Relaxed surfaces of SiO2 (P3121)

Miller indices refer to the conventional cell with roughly a = 4.9 Å, c = 5.4 Å. A slab's termination, or an adsorbate's site, needn't be the most stable one. Unless it was free, the lattice is the bulk crystal's, which may come from another functional.

A (10-11) slab (24 O and 12 Si atoms), relaxed in r2SCAN+rVV10 with the first 16 atoms held:
36
Lattice="4.8703 0 0 2.4351 6.8336 0 0 0 26.2543" pbc="T T F"
Si 3.74 0.232 11.034
O 5.631 3.161 11.175
O 2.784 1.496 11.355
Si 4.696 4.447 11.468
O 0.349 0.565 11.581
O 5.631 5.734 11.76
Si 1.305 1.829 11.902
O 3.761 4.198 12.757
O 1.326 2.094 13.497
Si 3.74 4.463 14.352
O 3.196 0.558 14.494
O 2.784 5.727 14.673
Si 2.261 1.844 14.786
O 5.219 4.795 14.9
O 3.196 3.131 15.079
Si 6.175 6.059 15.221
O 5.235 1.456 7.178
O 3.33 5.764 7.913
O 2.704 3.168 8.02
Si 1.212 2.549 8.135
O 5.183 3.881 8.239
Si 0.324 0.347 8.431
Si 3.679 4.336 8.597
O 1.294 1.373 9.288
O 3.905 0.049 9.394
O 3.675 4.6 10.203
O 1.24 1.692 16.051
O 6.34 6.243 16.86
O 3.729 4.918 16.966
Si 1.244 1.955 17.658
Si 2.759 5.945 17.824
O 2.748 2.41 18.015
Si 3.647 3.743 18.119
O 5.139 3.123 18.235
O 0.895 0.528 18.341
O 2.8 4.836 19.076
